Relaxed structures from a DFT study of Ru(CH3C(O)CHC(CH2)O)(acac)(CO)2 adsorbed on Ru(10-11)

They can include metastable forms and reference structures, such as a clean host or a free molecule. Learned potentials proposed many of the starting structures, and made any amorphous part.

A slab (C12H13O6Ru97), relaxed in rev-vdW-DF2 with the first 48 atoms held:
128
Lattice="12.7002 0 0 -2.2867 12.4927 0 0 0 27.5" pbc="T T F"
Ru -0.196 1.928 6
Ru 6.154 1.928 6
Ru 1.54 4.01 6
Ru 7.89 4.01 6
Ru 3.275 6.092 6
Ru 9.625 6.092 6
Ru -1.339 8.174 6
Ru 5.011 8.174 6
Ru 0.396 10.256 6
Ru 6.746 10.256 6
Ru 2.132 12.338 6
Ru 8.482 12.338 6
Ru 2.401 1.528 6.343
Ru 8.751 1.528 6.343
Ru 4.136 3.61 6.343
Ru 10.486 3.61 6.343
Ru -0.478 5.692 6.343
Ru 5.872 5.692 6.343
Ru 1.257 7.774 6.343
Ru 7.607 7.774 6.343
Ru 2.993 9.856 6.343
Ru 9.343 9.856 6.343
Ru -1.622 11.938 6.343
Ru 4.728 11.938 6.343
Ru 4.419 1.61 8.058
Ru 10.769 1.61 8.058
Ru -0.196 3.692 8.058
Ru 6.154 3.692 8.058
Ru 1.54 5.774 8.058
Ru 7.89 5.774 8.058
Ru 3.275 7.856 8.058
Ru 9.625 7.856 8.058
Ru -1.339 9.939 8.058
Ru 5.011 9.939 8.058
Ru 0.396 12.021 8.058
Ru 6.746 12.021 8.058
Ru 0.665 1.21 8.401
Ru 7.015 1.21 8.401
Ru 2.401 3.292 8.401
Ru 8.751 3.292 8.401
Ru 4.136 5.374 8.401
Ru 10.486 5.374 8.401
Ru -0.478 7.456 8.401
Ru 5.872 7.456 8.401
Ru 1.257 9.539 8.401
Ru 7.607 9.539 8.401
Ru 2.993 11.621 8.401
Ru 9.343 11.621 8.401
Ru 9.023 1.307 10.139
Ru 10.755 3.385 10.138
Ru 7.882 7.544 10.146
Ru 1.519 7.551 10.139
Ru 3.262 9.631 10.144
Ru 9.616 9.627 10.145
Ru -1.346 11.694 10.148
Ru 5.005 11.702 10.149
Ru 2.68 1.299 10.156
Ru 4.409 3.394 10.171
Ru -0.216 5.465 10.153
Ru 6.143 5.466 10.166
Ru 5.259 0.916 10.483
Ru 11.618 0.892 10.454
Ru 0.69 3.009 10.493
Ru 6.982 2.991 10.48
Ru 2.412 5.045 10.54
Ru 8.739 5.056 10.482
Ru 4.132 7.119 10.496
Ru 10.485 7.141 10.477
Ru 5.864 9.224 10.475
Ru -0.489 9.25 10.489
Ru 1.237 11.326 10.486
Ru 7.598 11.31 10.482
Ru 0.93 0.941 12.133
Ru 7.338 0.937 12.131
Ru 9.03 3.025 12.134
Ru 10.777 5.116 12.141
Ru -0.193 7.228 12.134
Ru 6.195 7.251 12.133
Ru 1.558 9.303 12.139
Ru 7.904 9.288 12.138
Ru 3.326 11.346 12.127
Ru 9.623 11.355 12.122
Ru 2.701 3.04 12.207
Ru 4.433 5.173 12.204
Ru 3.599 0.522 12.437
Ru 9.869 0.57 12.409
Ru 8.778 6.848 12.415
Ru 2.372 6.88 12.4
Ru 4.125 8.911 12.416
Ru 10.463 8.898 12.42
Ru 5.871 10.981 12.43
Ru 5.352 2.596 12.491
Ru 11.575 2.614 12.525
Ru 7.11 4.746 12.486
Ru 0.676 4.774 12.526
Ru -0.493 10.94 12.492
C 1.014 0.561 14.09
O 4.493 5.214 14.239
Ru 0.856 2.519 14.294
O 2.973 2.969 14.28
H 3.64 0.064 14.385
C 4.117 2.278 14.508
C 11.499 2.564 14.523
C 5.53 4.423 14.473
C 5.35 2.987 14.644
O 0.849 4.588 14.636
C 6.84 5.003 14.629
O -1.085 11.972 14.626
H 6.841 6.056 14.926
H 2.244 6.857 15.015
C 4 0.893 15.078
H 6.183 2.451 15.106
H 7.602 4.387 15.119
H 0.497 7.152 15.15
H 4.968 0.543 15.456
O 10.789 2.607 15.472
C 1.353 6.669 15.65
C 1.138 5.198 15.75
H 3.236 0.883 15.874
O 0.988 2.212 16.355
H 1.524 7.129 16.63
C 1.238 4.53 16.969
C 1.111 3.145 17.219
H 1.42 5.16 17.838
C 1.116 2.666 18.648
H 1.734 1.762 18.736
H 0.088 2.384 18.925
H 1.471 3.433 19.345

A slab (C12H13O6Ru97), relaxed in rev-vdW-DF2 with the first 48 atoms held:
128
Lattice="12.7002 0 0 -2.2867 12.4927 0 0 0 27.5" pbc="T T F"
Ru -0.196 1.928 6
Ru 6.154 1.928 6
Ru 1.54 4.01 6
Ru 7.89 4.01 6
Ru 3.275 6.092 6
Ru 9.625 6.092 6
Ru -1.339 8.174 6
Ru 5.011 8.174 6
Ru 0.396 10.256 6
Ru 6.746 10.256 6
Ru 2.132 12.338 6
Ru 8.482 12.338 6
Ru 2.401 1.528 6.343
Ru 8.751 1.528 6.343
Ru 4.136 3.61 6.343
Ru 10.486 3.61 6.343
Ru -0.478 5.692 6.343
Ru 5.872 5.692 6.343
Ru 1.257 7.774 6.343
Ru 7.607 7.774 6.343
Ru 2.993 9.856 6.343
Ru 9.343 9.856 6.343
Ru -1.622 11.938 6.343
Ru 4.728 11.938 6.343
Ru 4.419 1.61 8.058
Ru 10.769 1.61 8.058
Ru -0.196 3.692 8.058
Ru 6.154 3.692 8.058
Ru 1.54 5.774 8.058
Ru 7.89 5.774 8.058
Ru 3.275 7.856 8.058
Ru 9.625 7.856 8.058
Ru -1.339 9.939 8.058
Ru 5.011 9.939 8.058
Ru 0.396 12.021 8.058
Ru 6.746 12.021 8.058
Ru 0.665 1.21 8.401
Ru 7.015 1.21 8.401
Ru 2.401 3.292 8.401
Ru 8.751 3.292 8.401
Ru 4.136 5.374 8.401
Ru 10.486 5.374 8.401
Ru -0.478 7.456 8.401
Ru 5.872 7.456 8.401
Ru 1.257 9.539 8.401
Ru 7.607 9.539 8.401
Ru 2.993 11.621 8.401
Ru 9.343 11.621 8.401
Ru 2.677 1.301 10.139
Ru 4.408 3.385 10.147
Ru 10.758 3.381 10.138
Ru 6.143 5.465 10.147
Ru 1.532 7.547 10.147
Ru 3.27 9.625 10.149
Ru -1.348 11.713 10.149
Ru 5.006 11.712 10.143
Ru 9.021 1.296 10.156
Ru -0.207 5.468 10.165
Ru 7.881 7.54 10.157
Ru 9.617 9.628 10.157
Ru 5.257 0.891 10.473
Ru 11.603 0.903 10.508
Ru 0.636 2.986 10.481
Ru 7.006 2.975 10.471
Ru 2.375 5.068 10.484
Ru 8.756 5.057 10.469
Ru 4.12 7.142 10.477
Ru 10.499 7.143 10.486
Ru -0.497 9.241 10.491
Ru 5.869 9.226 10.477
Ru 1.238 11.31 10.482
Ru 7.602 11.325 10.511
Ru 7.275 0.948 12.134
Ru 2.721 3.042 12.135
Ru 9.029 3.049 12.123
Ru 4.43 5.124 12.137
Ru 10.751 5.129 12.121
Ru 6.169 7.189 12.143
Ru 7.902 9.249 12.141
Ru 1.585 9.29 12.134
Ru 3.299 11.362 12.134
Ru 0.999 0.95 12.198
Ru -0.183 7.25 12.176
Ru 9.6 11.31 12.268
Ru 3.607 0.604 12.415
Ru 5.278 2.676 12.421
Ru 6.993 4.728 12.419
Ru 2.44 6.849 12.415
Ru 8.718 6.793 12.445
Ru 4.136 8.906 12.425
Ru 5.836 10.978 12.41
Ru 9.823 0.56 12.507
Ru 11.687 2.68 12.458
Ru 0.758 4.736 12.55
Ru 10.472 8.844 12.457
Ru -0.414 10.941 12.468
C 1.073 0.043 14.008
O 10.494 5.518 14.122
Ru 11.922 0.723 14.239
C -0.88 7.517 14.228
C 9.152 11.187 14.194
C -1.014 6.069 14.284
O 11.907 2.982 14.491
H 10.852 8.037 14.461
O 9.889 0.966 14.648
C 0.156 5.247 14.604
O -0.423 11.805 14.61
C 0.274 3.815 14.653
H -0.05 7.964 14.784
H 1.801 2.314 14.968
H 7.402 0.083 15.129
H 0.974 5.792 15.084
O 8.792 10.499 15.097
H 7.474 1.845 15.213
C 1.429 3.238 15.43
H 2.259 3.953 15.501
C 7.786 0.924 15.735
C 9.275 0.855 15.792
O 12.255 0.521 16.29
H 1.077 2.984 16.446
H 7.334 0.889 16.733
C 9.955 0.686 16.995
C 11.346 0.518 17.186
H 9.335 0.636 17.888
C 11.856 0.269 18.582
H 9.843 11.698 18.668
H 0.069 0.854 18.753
H 11.11 0.506 19.35

A slab (C12H13O6Ru97), relaxed in rev-vdW-DF2 with the first 48 atoms held:
128
Lattice="12.7002 0 0 -2.2867 12.4927 0 0 0 27.5" pbc="T T F"
Ru -0.196 1.928 6
Ru 6.154 1.928 6
Ru 1.54 4.01 6
Ru 7.89 4.01 6
Ru 3.275 6.092 6
Ru 9.625 6.092 6
Ru -1.339 8.174 6
Ru 5.011 8.174 6
Ru 0.396 10.256 6
Ru 6.746 10.256 6
Ru 2.132 12.338 6
Ru 8.482 12.338 6
Ru 2.401 1.528 6.343
Ru 8.751 1.528 6.343
Ru 4.136 3.61 6.343
Ru 10.486 3.61 6.343
Ru -0.478 5.692 6.343
Ru 5.872 5.692 6.343
Ru 1.257 7.774 6.343
Ru 7.607 7.774 6.343
Ru 2.993 9.856 6.343
Ru 9.343 9.856 6.343
Ru -1.622 11.938 6.343
Ru 4.728 11.938 6.343
Ru 4.419 1.61 8.058
Ru 10.769 1.61 8.058
Ru -0.196 3.692 8.058
Ru 6.154 3.692 8.058
Ru 1.54 5.774 8.058
Ru 7.89 5.774 8.058
Ru 3.275 7.856 8.058
Ru 9.625 7.856 8.058
Ru -1.339 9.939 8.058
Ru 5.011 9.939 8.058
Ru 0.396 12.021 8.058
Ru 6.746 12.021 8.058
Ru 0.665 1.21 8.401
Ru 7.015 1.21 8.401
Ru 2.401 3.292 8.401
Ru 8.751 3.292 8.401
Ru 4.136 5.374 8.401
Ru 10.486 5.374 8.401
Ru -0.478 7.456 8.401
Ru 5.872 7.456 8.401
Ru 1.257 9.539 8.401
Ru 7.607 9.539 8.401
Ru 2.993 11.621 8.401
Ru 9.343 11.621 8.401
Ru 9.01 1.313 10.112
Ru 10.739 3.394 10.097
Ru -0.205 5.462 10.116
Ru 1.519 7.556 10.116
Ru 5.001 11.71 10.148
Ru 2.649 1.309 10.156
Ru 4.414 3.379 10.161
Ru 6.158 5.46 10.16
Ru 7.885 7.541 10.156
Ru 3.264 9.626 10.151
Ru 9.629 9.634 10.154
Ru -1.351 11.717 10.17
Ru 5.255 0.912 10.489
Ru 11.613 0.898 10.504
Ru 0.641 2.967 10.495
Ru 6.99 2.989 10.494
Ru 2.403 5.086 10.474
Ru 8.746 5.065 10.471
Ru 4.135 7.13 10.492
Ru 10.474 7.164 10.47
Ru -0.477 9.241 10.478
Ru 5.868 9.231 10.475
Ru 1.235 11.322 10.491
Ru 7.627 11.317 10.497
Ru 7.356 0.935 12.122
Ru 9.069 3.036 12.116
Ru 2.691 3.051 12.101
Ru 10.81 5.089 12.12
Ru 4.476 5.158 12.141
Ru -0.165 7.198 12.122
Ru 6.206 7.219 12.131
Ru 1.586 9.24 12.137
Ru 7.914 9.264 12.136
Ru 3.304 11.353 12.148
Ru 0.955 0.987 12.184
Ru 9.638 11.368 12.176
Ru 8.772 6.825 12.42
Ru 4.143 8.915 12.419
Ru 10.511 8.862 12.425
Ru -0.436 10.939 12.436
Ru 5.855 10.965 12.415
Ru 3.578 0.527 12.507
Ru 9.883 0.563 12.548
Ru 5.31 2.591 12.455
Ru 7.089 4.703 12.516
Ru 0.608 4.762 12.464
Ru 2.412 6.798 12.537
Ru 11.61 2.66 12.567
O 2.075 4.169 13.936
C 2.716 5.401 14.245
O 9.651 11.515 14.173
O 0.841 1.352 14.276
C 4.187 5.351 14.31
C 11.083 1.301 14.425
C 5.118 4.264 14.448
C 8.613 12.334 14.404
C -0.335 2.048 14.488
O 4.791 2.953 14.468
Ru 2.801 2.159 14.576
C 6.538 4.564 14.605
C 3.501 0.321 14.664
H 4.608 6.295 14.672
H 10.302 1.811 14.995
H 7.109 3.741 15.049
H 7.255 10.759 14.965
H 6.745 5.537 15.066
H 0.958 6.208 15.251
C 7.576 11.746 15.34
C 2.039 6.099 15.418
O 1.555 11.923 15.362
H 0.508 3.784 15.491
H 6.696 12.392 15.455
C -0.312 3.071 15.605
H 11.44 3.625 15.63
H 2.465 7.101 15.572
H 2.208 5.513 16.341
H 8.039 11.593 16.332
C 2.758 2.225 16.464
H -0.189 2.546 16.571
O 2.788 2.212 17.622

A slab (C12H13O6Ru97), relaxed in rev-vdW-DF2 with the first 48 atoms held:
128
Lattice="12.7002 0 0 -2.2867 12.4927 0 0 0 27.5" pbc="T T F"
Ru -0.196 1.928 6
Ru 6.154 1.928 6
Ru 1.54 4.01 6
Ru 7.89 4.01 6
Ru 3.275 6.092 6
Ru 9.625 6.092 6
Ru -1.339 8.174 6
Ru 5.011 8.174 6
Ru 0.396 10.256 6
Ru 6.746 10.256 6
Ru 2.132 12.338 6
Ru 8.482 12.338 6
Ru 2.401 1.528 6.343
Ru 8.751 1.528 6.343
Ru 4.136 3.61 6.343
Ru 10.486 3.61 6.343
Ru -0.478 5.692 6.343
Ru 5.872 5.692 6.343
Ru 1.257 7.774 6.343
Ru 7.607 7.774 6.343
Ru 2.993 9.856 6.343
Ru 9.343 9.856 6.343
Ru -1.622 11.938 6.343
Ru 4.728 11.938 6.343
Ru 4.419 1.61 8.058
Ru 10.769 1.61 8.058
Ru -0.196 3.692 8.058
Ru 6.154 3.692 8.058
Ru 1.54 5.774 8.058
Ru 7.89 5.774 8.058
Ru 3.275 7.856 8.058
Ru 9.625 7.856 8.058
Ru -1.339 9.939 8.058
Ru 5.011 9.939 8.058
Ru 0.396 12.021 8.058
Ru 6.746 12.021 8.058
Ru 0.665 1.21 8.401
Ru 7.015 1.21 8.401
Ru 2.401 3.292 8.401
Ru 8.751 3.292 8.401
Ru 4.136 5.374 8.401
Ru 10.486 5.374 8.401
Ru -0.478 7.456 8.401
Ru 5.872 7.456 8.401
Ru 1.257 9.539 8.401
Ru 7.607 9.539 8.401
Ru 2.993 11.621 8.401
Ru 9.343 11.621 8.401
Ru 9.027 1.303 10.14
Ru 10.752 3.386 10.129
Ru -0.216 5.462 10.148
Ru 6.151 5.469 10.14
Ru 1.523 7.546 10.14
Ru 7.884 7.546 10.146
Ru 3.268 9.628 10.144
Ru 9.616 9.629 10.147
Ru 5.006 11.7 10.143
Ru 2.678 1.292 10.167
Ru 4.408 3.383 10.171
Ru -1.343 11.704 10.158
Ru 5.249 0.912 10.479
Ru 11.628 0.901 10.469
Ru 0.695 2.991 10.501
Ru 6.99 2.981 10.472
Ru 2.406 5.046 10.524
Ru 8.738 5.053 10.473
Ru 4.131 7.117 10.493
Ru 10.489 7.144 10.47
Ru -0.484 9.248 10.482
Ru 5.866 9.223 10.474
Ru 1.24 11.332 10.488
Ru 7.603 11.31 10.48
Ru 7.343 0.934 12.12
Ru 9.011 3.032 12.132
Ru 10.759 5.126 12.131
Ru -0.189 7.233 12.132
Ru 6.192 7.23 12.139
Ru 1.564 9.301 12.139
Ru 7.909 9.283 12.141
Ru 3.32 11.338 12.121
Ru 9.625 11.357 12.132
Ru 0.957 0.934 12.207
Ru 2.697 3.05 12.191
Ru 4.435 5.175 12.212
Ru 9.872 0.563 12.41
Ru 7.066 4.778 12.407
Ru 8.756 6.831 12.422
Ru 2.383 6.873 12.401
Ru 4.127 8.908 12.421
Ru 10.467 8.903 12.418
Ru 5.87 10.976 12.424
Ru 3.642 0.509 12.503
Ru 5.421 2.635 12.508
Ru 11.566 2.611 12.491
Ru 0.654 4.782 12.5
Ru -0.5 10.917 12.458
C 1.042 0.7 14.228
O 2.886 3.15 14.228
Ru 0.763 2.681 14.307
C 4.074 3.724 14.41
C 4.177 5.167 14.382
O 4.041 0.737 14.48
C 11.447 2.512 14.491
O 0.609 4.738 14.636
C 5.133 1.429 14.716
C 5.198 2.861 14.689
H 3.249 5.681 14.671
H 5.065 5.589 14.865
O -1.092 12.235 14.926
H 4.103 12.181 14.901
H -0.822 6.976 14.97
H 6.088 3.321 15.124
H 0.896 7.339 15.145
H 7.208 1.223 15.349
C 6.257 0.674 15.372
O 10.693 2.462 15.408
C 0.051 6.822 15.633
C 0.33 5.362 15.75
H 5.968 0.503 16.425
O 0.814 2.435 16.372
H -0.148 7.281 16.608
C 0.304 4.71 16.978
C 0.554 3.339 17.233
H 0.075 5.33 17.843
C 0.492 2.846 18.655
H 1.272 2.091 18.818
H 12.22 2.351 18.806
H 0.59 3.658 19.384
